Relaxed point defects in YMg3N3 (P63/mmc)

Each is one defect in a periodic cell, named by the atoms that it adds and removes. Nearby atoms may have rearranged, and its site needn't be the most stable one. Unless it was free, the lattice is the bulk crystal's, which may come from another functional.

Y in place of one N atom (Mg54N53Y19, charge +5, atomic moments summing to 0.5 μB), loosely relaxed in r2SCAN:
126
Lattice="10.3904 0 0 5.1952 8.9983 0 0 0 17.6898" pbc="T T T"
Y 6.958 6.014 0.057
N 1.776 1.028 1.341
N 10.439 4.019 1.337
N 3.477 4.003 1.363
N 5.199 1.011 1.514
N 6.948 3.99 1.485
N 5.201 7.017 1.484
N 8.676 7.006 1.536
N 12.134 6.992 1.527
N 8.79 1.074 1.798
Mg 10.611 2.125 2.072
Mg 6.892 2.013 2.285
Mg 3.38 2.07 2.305
Mg 8.74 4.939 2.348
Mg 12.141 4.879 2.305
Mg 5.177 4.985 2.327
Mg 10.408 8.012 2.311
Mg 13.855 7.96 2.283
Mg 6.918 8.092 2.345
Mg 5.055 1.049 4.143
Mg 12.097 6.851 4.116
Y 8.927 1.153 4.201
Mg 8.647 6.989 4.228
Mg 6.903 3.996 4.269
Mg 5.182 6.976 4.269
N 3.425 2.063 4.385
Mg 3.503 4.021 4.431
N 8.654 4.944 4.421
N 12.159 4.934 4.384
N 5.212 5.005 4.41
N 6.88 8.017 4.419
N 6.901 1.892 4.459
N 10.461 8.036 4.455
N 13.751 8.026 4.459
Mg 1.893 0.948 4.709
Mg 10.429 4.166 4.73
Mg 12.063 8.954 5.579
Mg 3.596 2.057 6.476
Mg 6.917 2.262 6.531
Mg 5.248 5.027 6.49
Mg 8.569 5.032 6.505
Mg 12.245 5.091 6.473
Mg 10.135 7.847 6.496
Mg 6.913 7.906 6.504
Mg 14.081 7.854 6.532
Mg 10.43 2.019 6.742
N 8.634 0.982 7.082
N 1.781 1.001 7.267
N 5.295 0.958 7.288
N 10.418 4.04 7.254
N 12.14 7.105 7.292
N 3.522 4.032 7.422
N 6.936 4.058 7.484
N 5.254 6.974 7.485
N 8.605 6.966 7.465
Y 3.487 0.02 8.846
Y 6.941 0.007 8.774
Y 1.812 3.044 8.84
Y 10.42 6.007 8.847
Y 5.225 3.038 8.893
Y 8.661 3.061 8.92
Y 3.513 6.004 8.895
Y 6.952 6.012 8.906
Y 5.252 8.969 8.922
N 3.492 2.014 10.193
N 6.974 2.023 10.206
N 10.423 2.019 10.156
N 8.712 5.002 10.242
N 12.149 5.015 10.194
N 6.958 8.042 10.242
N 10.427 8.018 10.175
N 13.897 8.026 10.207
N 5.211 5.007 10.276
Mg 1.773 1.042 11.213
Mg 5.241 1.005 11.204
Mg 8.674 1.007 11.207
Mg 3.483 4.009 11.227
Mg 6.948 4.008 11.237
Mg 10.448 4.012 11.213
Mg 5.215 7.012 11.237
Mg 8.715 7.03 11.214
Mg 12.15 7.035 11.204
Mg 5.228 5.017 13.233
Mg 8.692 5.017 13.235
Mg 6.96 8.017 13.236
N 1.765 1.02 13.256
N 5.234 1.018 13.257
N 8.691 1.018 13.262
Mg 3.499 2.017 13.29
Mg 6.962 2.019 13.276
Mg 10.419 2.016 13.292
N 3.498 4.019 13.259
N 6.962 4.019 13.277
N 10.425 4.018 13.256
Mg 12.155 5.02 13.288
N 5.23 7.018 13.277
N 8.695 7.019 13.27
N 12.158 7.022 13.258
Mg 10.425 8.018 13.289
Mg 13.888 8.019 13.275
Mg 1.768 0.984 15.299
Mg 5.222 1.026 15.311
Mg 8.683 1.013 15.32
Mg 3.537 4.041 15.293
Mg 6.946 4.044 15.324
Mg 10.396 4.038 15.299
Mg 5.245 6.99 15.324
Mg 8.672 7.004 15.329
Mg 12.159 7.007 15.312
N 3.51 2.009 16.257
N 6.964 1.996 16.336
N 10.404 2.006 16.285
N 5.233 5.021 16.325
N 8.681 5.015 16.336
N 12.155 5.033 16.26
N 6.952 8.009 16.335
N 10.439 8.025 16.325
N 13.871 8.03 16.337
Y 1.799 3.035 17.525
Y 8.677 3.042 17.64
Y 5.244 8.99 17.638
Y 12.103 8.985 17.637
Y 3.483 0.022 17.685
Y 5.213 3.019 17.671
Y 3.492 6.001 17.674
Y 10.42 6.002 17.687

Y in place of one Mg atom (Mg53N54Y19, charge +1), loosely relaxed in r2SCAN:
126
Lattice="10.3904 0 0 5.1952 8.9983 0 0 0 17.6898" pbc="T T T"
Y 5.194 2.999 0.005
Y 3.462 5.997 0.004
Y 6.928 5.996 0.002
N 1.763 0.987 1.365
N 5.193 0.994 1.406
N 8.622 0.98 1.37
N 3.456 3.994 1.405
N 6.932 3.993 1.406
N 10.394 4.03 1.367
N 5.194 7.006 1.404
N 8.661 6.999 1.4
N 12.116 6.998 1.404
Mg 3.463 1.979 2.364
Mg 6.923 1.977 2.365
Y 10.384 1.992 2.415
Mg 5.193 4.998 2.358
Mg 8.671 5.006 2.364
Mg 12.107 5.007 2.364
Mg 6.942 8.005 2.365
Mg 10.389 7.998 2.359
Mg 13.833 8.005 2.363
Mg 5.191 0.995 4.429
N 3.458 2 4.436
N 6.923 1.998 4.436
Mg 3.464 3.998 4.412
Mg 6.921 3.997 4.413
N 5.192 4.996 4.421
N 8.652 4.992 4.435
N 12.121 4.992 4.435
Mg 5.191 6.994 4.411
Mg 8.656 6.996 4.432
Mg 12.117 6.996 4.429
N 6.918 7.995 4.435
N 10.385 7.994 4.422
N 13.852 7.995 4.435
N 10.386 1.997 4.587
Mg 10.389 4.037 4.645
Mg 1.764 0.979 4.652
Mg 8.621 0.977 4.65
Mg 3.501 2.029 6.51
Mg 6.886 2.029 6.51
Mg 5.193 4.998 6.489
Mg 8.612 5.014 6.509
Mg 12.166 5.015 6.509
Mg 6.917 7.948 6.509
Mg 13.859 7.948 6.508
Mg 10.389 7.997 6.483
Mg 10.388 2 6.599
N 1.742 0.991 7.407
N 5.193 1.003 7.437
N 8.645 0.991 7.408
N 3.471 4.004 7.449
N 6.915 4.004 7.449
N 10.388 4.012 7.41
N 5.193 6.985 7.448
N 8.652 6.994 7.435
N 12.125 6.994 7.437
Y 10.39 6.003 8.839
Y 8.661 8.996 8.838
Y 12.119 8.997 8.838
Y 1.744 3.006 8.857
Y 5.195 3.006 8.868
Y 8.647 3.006 8.858
Y 3.469 5.996 8.868
Y 6.922 5.997 8.867
Y 5.196 8.984 8.857
N 10.393 2.002 10.233
N 10.393 8.001 10.245
N 3.463 2.002 10.252
N 6.933 2.002 10.252
N 5.198 5.001 10.277
N 8.662 4.999 10.252
N 12.123 4.999 10.252
N 6.928 8.003 10.252
N 13.858 8.004 10.251
Mg 1.733 1.002 11.197
Mg 5.197 0.993 11.2
Mg 8.662 1.002 11.197
Mg 3.457 3.997 11.202
Mg 6.937 3.997 11.203
Mg 10.393 4.001 11.198
Mg 5.198 7.01 11.202
Mg 8.668 7.005 11.2
Mg 12.118 7.004 11.2
N 1.738 1.003 13.249
N 8.663 1.004 13.248
Mg 3.468 2.004 13.244
Mg 6.931 2.004 13.242
N 10.396 4.005 13.249
Mg 5.199 5.002 13.201
Mg 8.661 5.002 13.244
Mg 12.127 5.002 13.244
Mg 6.93 8.001 13.245
Mg 13.859 8.001 13.244
N 5.201 1.005 13.254
Mg 10.395 2.003 13.259
N 3.47 4.005 13.251
N 6.93 4.005 13.252
N 5.2 7 13.251
N 8.664 7.003 13.255
N 12.128 7.003 13.254
Mg 10.395 8.002 13.261
Mg 1.745 0.997 15.296
Mg 5.197 1.008 15.307
Mg 8.65 0.996 15.294
Mg 3.495 4.017 15.298
Mg 6.898 4.018 15.297
Mg 10.394 4.013 15.297
Mg 5.197 6.964 15.296
Mg 8.656 6.997 15.307
Mg 12.129 6.996 15.306
N 10.393 2.002 16.249
N 3.47 2.006 16.259
N 6.928 2.006 16.26
N 5.197 5.001 16.28
N 8.656 5 16.258
N 12.13 5.003 16.258
N 6.926 7.996 16.26
N 10.394 8.001 16.263
N 13.86 7.997 16.259
Y 1.771 3.022 17.59
Y 8.618 3.023 17.587
Y 5.194 8.952 17.584
Y 10.388 6.007 17.672
Y 8.667 8.991 17.669
Y 12.111 8.991 17.664

Mg in place of one N atom (Mg55N53Y18, charge +1), loosely relaxed in r2SCAN:
126
Lattice="10.3904 0 0 5.1952 8.9983 0 0 0 17.6898" pbc="T T T"
Y 5.214 3.009 0.023
Y 3.479 6.011 0.017
Y 6.954 6.014 0.023
N 1.746 1.008 1.259
N 8.677 1.007 1.268
N 10.407 4.012 1.259
N 3.467 4.003 1.369
N 6.955 4.001 1.462
N 5.209 7.021 1.462
N 8.686 7.013 1.459
N 5.2 1.035 1.587
N 12.156 6.984 1.56
Mg 10.432 2.026 2.106
Mg 7.065 2.002 2.32
Mg 3.296 2.077 2.297
Mg 12.105 4.833 2.297
Mg 8.729 4.968 2.339
Mg 10.411 7.996 2.309
Mg 6.932 8.072 2.34
Mg 13.914 8.106 2.32
Mg 5.192 5 2.357
Mg 5.046 1.131 4.01
Mg 12.167 6.801 4.069
Mg 9.072 1.239 4.384
N 7.004 1.921 4.447
N 3.362 2.033 4.385
Mg 6.962 4.004 4.352
N 12.101 4.886 4.388
N 5.216 5.011 4.426
N 8.72 4.984 4.419
Mg 5.215 7.026 4.361
Mg 8.69 7.019 4.359
N 6.941 8.06 4.419
N 10.517 8.069 4.428
Mg 1.606 1.087 4.458
Mg 10.4 3.844 4.457
Mg 3.485 4.009 4.485
N 13.821 8.107 4.452
Mg 6.964 0.031 5.124
Mg 3.497 1.972 6.469
Mg 5.245 5.026 6.502
Mg 8.698 4.999 6.503
Mg 12.117 5.021 6.477
Mg 10.289 7.936 6.537
Mg 6.946 8.032 6.504
Mg 6.979 2.18 6.56
Mg 14.028 7.951 6.562
Mg 10.426 2.018 6.708
N 5.259 1 7.394
N 3.498 4.014 7.404
N 8.663 7.001 7.438
N 12.156 7.045 7.391
N 1.78 0.997 7.539
N 8.662 0.998 7.496
N 6.957 4.044 7.454
N 10.417 4.04 7.537
N 5.25 7.001 7.451
Y 6.952 0.014 8.819
Y 0.044 0.019 8.931
Y 3.489 0.022 8.891
Y 1.783 3.024 8.876
Y 5.214 3.018 8.879
Y 8.7 3.023 8.932
Y 3.491 6.002 8.878
Y 6.962 6.017 8.864
Y 10.423 6.006 8.893
N 3.508 2.021 10.274
N 6.945 2.024 10.273
N 10.424 2.017 10.283
N 5.222 5.012 10.263
N 8.69 5.022 10.295
N 12.164 5.025 10.273
N 6.966 8.009 10.296
N 10.42 8.013 10.278
N 13.886 7.997 10.274
Mg 1.77 1.026 11.226
Mg 5.238 1.011 11.218
Mg 8.669 1.003 11.219
Mg 3.491 4.016 11.222
Mg 6.95 4.014 11.221
Mg 10.437 4.017 11.228
Mg 5.221 7.009 11.22
Mg 8.697 7.017 11.225
Mg 12.156 7.028 11.219
Mg 5.226 5.015 13.235
Mg 8.685 5.018 13.244
Mg 6.957 8.009 13.241
N 1.768 1.015 13.263
N 5.229 1.016 13.269
N 8.684 1.013 13.264
Mg 3.5 2.017 13.268
Mg 6.953 2.019 13.263
Mg 10.418 2.014 13.287
N 3.5 4.019 13.27
N 6.953 4.019 13.273
N 10.423 4.021 13.264
Mg 12.157 5.019 13.274
N 5.227 7.01 13.272
N 8.692 7.017 13.271
N 12.153 7.018 13.269
Mg 10.421 8.015 13.26
Mg 13.885 8.009 13.265
Mg 1.776 0.985 15.296
Mg 5.22 1.016 15.316
Mg 8.665 1.003 15.304
Mg 3.521 4.029 15.314
Mg 6.93 4.03 15.321
Mg 10.401 4.04 15.295
Mg 5.227 6.986 15.32
Mg 8.673 7.008 15.315
Mg 12.149 7.013 15.315
N 10.409 2.009 16.206
N 12.152 5.033 16.25
N 3.51 2.007 16.26
N 6.927 2.005 16.278
N 5.222 5.013 16.329
N 8.672 5.029 16.266
N 6.961 7.993 16.268
N 10.417 8.014 16.289
N 13.86 7.996 16.271
Y 1.746 3.01 17.541
Y 0.025 0.006 17.606
Y 8.679 3.018 17.602
Y 3.477 0.012 17.669
Y 6.96 0.016 17.652
Y 10.41 6.003 17.66

Mg in place of one N atom (Mg55N53Y18, charge +3), loosely relaxed in r2SCAN:
126
Lattice="10.3904 0 0 5.1952 8.9983 0 0 0 17.6898" pbc="T T T"
Y 3.486 0.016 0.001
Y 5.216 3.018 0.01
Y 3.493 6.004 0.009
Y 6.949 6.016 0.028
N 1.749 1.023 1.372
N 3.475 4.005 1.37
N 10.42 4 1.375
N 8.723 1.035 1.52
N 6.955 4.003 1.467
N 5.21 7.021 1.469
N 8.693 7.016 1.477
N 12.155 6.99 1.54
N 5.204 1.03 1.558
Mg 10.497 2.058 2.148
Mg 6.984 2.012 2.326
Mg 3.359 2.078 2.306
Mg 12.14 4.876 2.305
Mg 8.709 4.993 2.349
Mg 6.948 8.044 2.35
Mg 10.422 8.007 2.32
Mg 13.887 8.038 2.328
Mg 5.194 4.999 2.352
Mg 5.061 1.111 4.083
Mg 12.155 6.822 4.116
Mg 8.925 1.151 4.201
Mg 6.946 4.003 4.331
Mg 5.208 7.012 4.334
Mg 8.697 7.021 4.335
N 3.387 2.047 4.385
N 12.126 4.902 4.385
N 5.216 5.01 4.421
N 8.685 4.996 4.418
N 6.937 8.022 4.419
N 10.518 8.07 4.444
Mg 1.73 1.004 4.511
N 6.984 1.917 4.452
Mg 3.497 4.016 4.477
Mg 10.393 3.991 4.495
N 13.81 8.087 4.456
Mg 6.964 0.026 5.266
Mg 3.523 1.993 6.465
Mg 6.951 2.213 6.543
Mg 5.246 5.028 6.493
Mg 8.651 5.024 6.495
Mg 12.146 5.038 6.466
Mg 10.258 7.92 6.525
Mg 14.046 7.913 6.545
Mg 6.946 7.971 6.495
Mg 10.383 1.994 6.648
N 8.645 0.993 7.347
N 1.746 1.004 7.372
N 5.26 0.991 7.361
N 3.497 4.015 7.402
N 10.405 4.003 7.378
N 8.656 6.995 7.438
N 12.146 7.05 7.356
N 6.95 4.051 7.459
N 5.251 6.991 7.461
Y 6.951 0.011 8.786
Y 1.781 3.024 8.834
Y 3.487 0.016 8.869
Y 5.21 3.021 8.874
Y 8.674 3.038 8.916
Y 3.489 5.996 8.873
Y 6.958 6.01 8.874
Y 10.413 6.005 8.87
Y 5.233 8.994 8.914
N 3.49 2.014 10.225
N 6.957 2.018 10.238
N 10.42 2.017 10.224
N 12.148 5.013 10.224
N 10.415 8.01 10.225
N 13.887 8.011 10.237
N 5.215 5.01 10.261
N 8.699 5.011 10.263
N 6.957 8.027 10.257
Mg 1.764 1.035 11.215
Mg 5.237 1.006 11.205
Mg 8.672 1.004 11.212
Mg 3.483 4.011 11.216
Mg 6.943 4.007 11.221
Mg 10.439 4.008 11.218
Mg 5.212 7.008 11.221
Mg 8.699 7.022 11.215
Mg 12.151 7.029 11.207
Mg 5.226 5.016 13.238
Mg 8.688 5.017 13.236
Mg 6.958 8.014 13.235
N 1.765 1.018 13.263
N 5.231 1.017 13.267
N 8.688 1.017 13.268
Mg 3.498 2.016 13.28
Mg 6.958 2.018 13.264
Mg 10.419 2.015 13.281
N 3.496 4.018 13.266
N 6.957 4.019 13.274
N 10.423 4.019 13.265
Mg 12.154 5.02 13.283
N 5.227 7.016 13.274
N 8.693 7.018 13.273
N 12.155 7.021 13.268
Mg 10.422 8.017 13.267
Mg 13.886 8.016 13.267
Mg 1.766 0.99 15.305
Mg 5.228 1.017 15.324
Mg 8.681 1.012 15.319
Mg 3.526 4.032 15.311
Mg 6.945 4.03 15.325
Mg 10.397 4.034 15.307
Mg 5.235 6.997 15.325
Mg 8.677 7.008 15.327
Mg 12.153 7.018 15.325
N 3.506 2.007 16.278
N 6.955 2.002 16.323
N 10.41 2.012 16.272
N 5.23 5.018 16.321
N 8.683 5.022 16.319
N 12.152 5.03 16.275
N 6.96 8.01 16.315
N 10.431 8.022 16.334
N 13.872 8.021 16.322
Y 1.776 3.023 17.557
Y 8.675 3.03 17.647
Y 5.234 8.994 17.648
Y 6.953 0.013 17.669
Y 10.419 6.008 17.687

Mg in place of one N atom (Mg55N53Y18, charge +5), loosely relaxed in r2SCAN:
126
Lattice="10.3904 0 0 5.1952 8.9983 0 0 0 17.6898" pbc="T T T"
Y 3.486 0.017 -0.002
Y 5.211 3.027 -0.001
Y 10.419 6.006 -0.001
Y 6.958 6.014 0.055
N 1.759 1.026 1.343
N 10.429 4.005 1.345
N 3.472 4.003 1.387
N 5.207 1.025 1.531
N 6.958 4.004 1.469
N 5.216 7.019 1.469
N 8.694 7.019 1.517
N 12.153 6.992 1.534
N 8.771 1.065 1.727
Mg 10.564 2.097 2.097
Mg 6.923 2.046 2.303
Mg 3.354 2.056 2.306
Mg 12.117 4.873 2.306
Mg 5.201 4.998 2.337
Mg 10.429 8.019 2.314
Mg 13.895 7.972 2.301
Mg 8.737 4.958 2.359
Mg 6.932 8.084 2.36
Mg 8.749 1.051 3.935
Mg 5.079 1.095 4.11
Mg 12.148 6.849 4.102
Mg 6.924 3.992 4.306
Mg 5.189 6.997 4.299
Mg 8.701 7.022 4.252
N 3.408 2.056 4.383
Mg 3.502 4.02 4.391
N 12.145 4.922 4.383
N 5.212 5.006 4.416
N 8.645 4.998 4.429
N 6.92 7.983 4.43
N 10.513 8.068 4.445
N 6.97 1.914 4.456
N 13.804 8.076 4.455
Mg 1.926 0.89 4.816
Mg 10.395 4.218 4.808
Mg 6.97 0.021 5.378
Mg 3.602 2.075 6.472
Mg 6.955 2.237 6.536
Mg 5.238 5.022 6.493
Mg 8.55 5.056 6.517
Mg 12.256 5.078 6.473
Mg 6.923 7.867 6.518
Mg 10.224 7.897 6.499
Mg 14.077 7.901 6.535
Mg 10.329 1.962 6.71
N 1.746 1 7.174
N 10.399 4.007 7.176
N 5.268 0.993 7.343
N 8.622 0.976 7.331
N 12.154 7.064 7.339
N 3.513 4.026 7.428
N 6.935 4.054 7.483
N 5.246 6.974 7.483
N 8.643 6.986 7.46
Y 3.491 0.009 8.846
Y 6.939 0.004 8.769
Y 1.794 3.036 8.825
Y 10.416 6.016 8.848
Y 5.214 3.03 8.892
Y 8.645 3.032 8.938
Y 3.5 5.996 8.892
Y 6.944 6.01 8.915
Y 5.219 8.966 8.936
N 3.472 2.009 10.187
N 6.961 2.02 10.235
N 10.424 2.019 10.17
N 8.706 5.003 10.247
N 12.135 5 10.19
N 6.955 8.038 10.248
N 10.405 8.006 10.191
N 13.89 8.017 10.235
N 5.214 5.008 10.287
Mg 1.767 1.04 11.208
Mg 5.231 1.001 11.203
Mg 8.666 1.002 11.216
Mg 3.473 4.003 11.219
Mg 6.945 4.003 11.237
Mg 10.441 4.008 11.209
Mg 5.21 7.01 11.235
Mg 8.706 7.027 11.214
Mg 12.144 7.029 11.203
Mg 5.226 5.016 13.227
Mg 8.691 5.017 13.24
Mg 6.958 8.018 13.24
N 1.764 1.019 13.257
N 5.23 1.017 13.262
N 8.688 1.017 13.27
Mg 3.497 2.017 13.301
Mg 6.96 2.019 13.27
Mg 10.419 2.017 13.298
N 3.494 4.017 13.26
N 6.959 4.019 13.282
N 10.423 4.018 13.258
Mg 12.154 5.02 13.302
N 5.228 7.017 13.28
N 8.693 7.019 13.274
N 12.154 7.021 13.262
Mg 10.423 8.017 13.294
Mg 13.888 8.018 13.268
Mg 1.768 0.986 15.304
Mg 5.23 1.026 15.324
Mg 8.681 1.013 15.327
Mg 3.537 4.04 15.304
Mg 6.942 4.042 15.33
Mg 10.396 4.036 15.306
Mg 5.24 6.989 15.328
Mg 8.67 7.005 15.334
Mg 12.161 7.013 15.324
N 3.51 2.009 16.263
N 6.962 1.998 16.34
N 10.408 2.008 16.276
N 5.233 5.021 16.324
N 8.686 5.02 16.327
N 12.155 5.033 16.263
N 6.958 8.011 16.325
N 10.443 8.028 16.328
N 13.87 8.029 16.337
Y 1.791 3.033 17.531
Y 8.677 3.048 17.636
Y 5.247 8.988 17.636
Y 12.117 8.995 17.65
Y 3.494 5.997 17.688

Mg in place of one N atom (Mg55N53Y18, charge -1), loosely relaxed in r2SCAN:
126
Lattice="10.3904 0 0 5.1952 8.9983 0 0 0 17.6898" pbc="T T T"
Y 3.475 0.005 0.022
Y 6.935 0.007 0.005
Y 1.74 3.006 0.006
Y 5.198 2.998 0.012
Y 8.658 3.007 0.001
Y 6.94 6.007 0.018
Y 10.398 6.01 0.026
Y 13.852 6.004 0.012
N 1.725 1.003 1.375
N 5.198 1 1.399
N 8.661 1.001 1.372
N 3.462 3.999 1.397
N 6.931 3.995 1.396
N 10.39 3.994 1.377
N 5.193 7.007 1.391
N 8.66 7.001 1.419
N 12.123 7.003 1.403
Mg 3.445 1.999 2.374
Mg 6.938 1.995 2.37
Mg 10.385 1.998 2.387
Mg 5.194 5.003 2.376
Mg 8.668 4.972 2.369
Mg 12.112 4.979 2.374
Mg 6.907 8.02 2.367
Mg 10.401 8.01 2.36
Mg 13.86 8.012 2.369
Mg 5.177 0.995 4.443
N 3.448 1.997 4.408
N 6.908 1.993 4.4
N 10.372 1.989 4.433
N 5.188 4.996 4.409
N 8.647 4.994 4.398
N 12.113 4.986 4.408
Mg 8.649 6.992 4.376
Mg 12.109 6.984 4.425
N 6.92 7.991 4.397
N 10.379 7.991 4.395
N 13.839 7.985 4.398
Mg 1.715 0.996 4.528
Mg 8.643 0.991 4.525
Mg 3.46 3.997 4.455
Mg 6.917 3.995 4.456
Mg 10.379 3.988 4.534
Mg 5.187 6.995 4.469
Mg 10.36 7.973 6.448
Mg 3.448 2.004 6.474
Mg 6.878 1.995 6.456
Mg 10.368 1.989 6.535
Mg 5.199 5.001 6.477
Mg 8.64 5.031 6.454
Mg 12.12 4.985 6.474
Mg 6.954 7.964 6.45
Mg 13.816 7.954 6.452
N 1.76 0.956 7.314
N 8.58 0.954 7.303
N 6.915 3.999 7.34
N 10.368 4.047 7.306
N 5.191 6.994 7.327
N 5.176 0.985 7.367
N 3.478 4.004 7.363
N 8.653 6.995 7.395
N 12.1 6.988 7.372
Y 5.173 8.889 8.74
Y 12.097 8.978 8.741
Y 5.132 3.005 8.834
Y 8.55 3.031 8.76
Y 12.104 2.99 8.836
Y 3.439 5.938 8.837
Y 6.915 5.985 8.838
Y 10.379 5.976 8.793
Y 8.64 8.994 8.79
N 6.943 1.996 10.243
N 8.602 5.091 10.248
N 6.978 7.907 10.241
N 13.859 7.996 10.225
N 3.574 1.962 10.268
N 5.177 4.982 10.29
N 12.154 5.113 10.259
N 10.413 8.011 10.299
Mg 10.395 1.995 10.698
Mg 5.225 1.031 11.176
Mg 3.402 3.964 11.215
Mg 6.966 4 11.208
Mg 5.215 7.04 11.207
Mg 8.627 6.981 11.179
Mg 12.166 7.003 11.175
Mg 2.141 0.744 11.302
Mg 8.226 0.73 11.306
Mg 10.382 4.47 11.298
Mg 5.19 4.998 13.18
Mg 10.405 8.008 13.159
N 1.802 0.967 13.342
N 5.235 1.01 13.262
N 8.681 1.012 13.28
Mg 3.505 2.021 13.343
N 3.473 4.006 13.297
N 6.923 4.022 13.293
N 10.395 4.089 13.349
Mg 12.161 5.028 13.349
N 5.211 6.986 13.295
N 8.678 7.015 13.27
N 12.15 7.032 13.263
Mg 6.939 2.043 13.368
Mg 10.459 2.048 13.362
Mg 8.631 5.023 13.37
Mg 6.929 7.967 13.385
Mg 13.897 7.987 13.394
Mg 5.208 0.969 15.331
Mg 8.679 1.018 15.349
Mg 8.712 7.029 15.341
Mg 12.094 7.027 15.333
Mg 1.77 0.994 15.372
Mg 3.497 4.019 15.351
Mg 6.898 4.032 15.353
Mg 10.399 4.044 15.374
Mg 5.21 6.954 15.355
N 6.936 2.005 16.246
N 10.406 2.012 16.246
N 13.861 8.006 16.238
N 3.486 2.003 16.275
N 5.201 5.003 16.318
N 8.66 5.021 16.277
N 12.135 5.022 16.276
N 6.944 7.993 16.269
N 10.402 8.007 16.304
Y 5.2 8.997 17.688

Mg in place of one N atom (Mg55N53Y18, charge +2, atomic moments summing to 0.4 μB), loosely relaxed in r2SCAN:
126
Lattice="10.3904 0 0 5.1952 8.9983 0 0 0 17.6898" pbc="T T T"
Y 5.211 3.012 0.02
Y 3.484 6.005 0.017
Y 6.95 6.012 0.022
N 1.742 1.016 1.307
N 8.682 1.011 1.332
N 10.411 3.999 1.306
N 3.468 4.001 1.371
N 6.955 3.999 1.459
N 5.209 7.021 1.459
N 8.685 7.013 1.461
N 5.199 1.034 1.582
N 12.155 6.984 1.565
Mg 10.439 2.027 2.12
Mg 7.042 2.002 2.323
Mg 3.319 2.077 2.301
Mg 12.118 4.843 2.299
Mg 8.718 4.977 2.341
Mg 10.407 7.999 2.311
Mg 6.937 8.058 2.343
Mg 13.908 8.09 2.324
Mg 5.195 5 2.358
Mg 5.052 1.127 4.028
Mg 12.163 6.806 4.062
Mg 9.034 1.214 4.366
N 7.004 1.919 4.449
N 3.371 2.038 4.386
Mg 6.956 4.003 4.353
N 12.11 4.892 4.386
N 5.216 5.011 4.425
N 8.708 4.986 4.417
Mg 5.212 7.022 4.357
Mg 8.694 7.018 4.354
N 6.94 8.045 4.419
N 10.517 8.069 4.429
Mg 1.654 1.053 4.469
Mg 10.397 3.9 4.464
Mg 3.489 4.011 4.487
N 13.819 8.105 4.452
Mg 6.96 0.024 5.155
Mg 3.508 1.979 6.469
Mg 5.245 5.026 6.5
Mg 8.682 5.008 6.498
Mg 12.128 5.034 6.472
Mg 10.281 7.933 6.532
Mg 6.948 8.01 6.5
Mg 6.961 2.184 6.556
Mg 14.028 7.935 6.557
Mg 10.422 2.015 6.697
N 5.257 0.996 7.387
N 8.658 0.997 7.435
N 3.498 4.016 7.409
N 8.662 6.998 7.433
N 12.151 7.048 7.382
N 1.772 1.001 7.482
N 6.956 4.046 7.455
N 10.414 4.028 7.48
N 5.25 6.997 7.453
Y 6.951 0.011 8.814
Y 0.042 0.005 8.922
Y 3.489 0.018 8.886
Y 1.783 3.027 8.864
Y 5.217 3.018 8.878
Y 8.688 3.03 8.923
Y 3.49 6.007 8.877
Y 6.961 6.017 8.869
Y 10.422 6.007 8.886
N 3.503 2.022 10.255
N 6.953 2.024 10.259
N 10.421 2.016 10.257
N 5.219 5.012 10.262
N 8.694 5.018 10.278
N 12.162 5.02 10.255
N 6.961 8.018 10.279
N 10.42 8.013 10.257
N 13.89 8.007 10.261
Mg 1.768 1.03 11.223
Mg 5.238 1.01 11.214
Mg 8.672 1.006 11.219
Mg 3.49 4.014 11.223
Mg 6.949 4.014 11.22
Mg 10.437 4.013 11.223
Mg 5.22 7.009 11.221
Mg 8.697 7.019 11.22
Mg 12.155 7.029 11.214
Mg 5.226 5.016 13.232
Mg 8.687 5.018 13.243
Mg 6.958 8.012 13.241
N 1.767 1.017 13.264
N 5.23 1.017 13.269
N 8.687 1.015 13.268
Mg 3.5 2.017 13.271
Mg 6.956 2.019 13.264
Mg 10.419 2.015 13.289
N 3.499 4.019 13.27
N 6.956 4.019 13.272
N 10.423 4.02 13.263
Mg 12.156 5.02 13.275
N 5.228 7.013 13.273
N 8.692 7.018 13.271
N 12.155 7.02 13.269
Mg 10.422 8.016 13.262
Mg 13.886 8.012 13.265
Mg 1.773 0.987 15.3
Mg 5.223 1.015 15.319
Mg 8.67 1.006 15.31
Mg 3.523 4.032 15.314
Mg 6.932 4.03 15.319
Mg 10.4 4.039 15.298
Mg 5.227 6.987 15.32
Mg 8.675 7.009 15.32
Mg 12.151 7.015 15.319
N 10.411 2.012 16.231
N 3.508 2.007 16.267
N 6.936 2.005 16.293
N 5.225 5.014 16.326
N 8.676 5.026 16.286
N 12.15 5.032 16.264
N 6.96 7.999 16.288
N 10.42 8.016 16.311
N 13.864 8.004 16.292
Y 1.76 3.015 17.546
Y 0.028 0 17.618
Y 8.673 3.022 17.615
Y 3.478 0.014 17.673
Y 6.958 0.017 17.654
Y 10.41 6.003 17.669
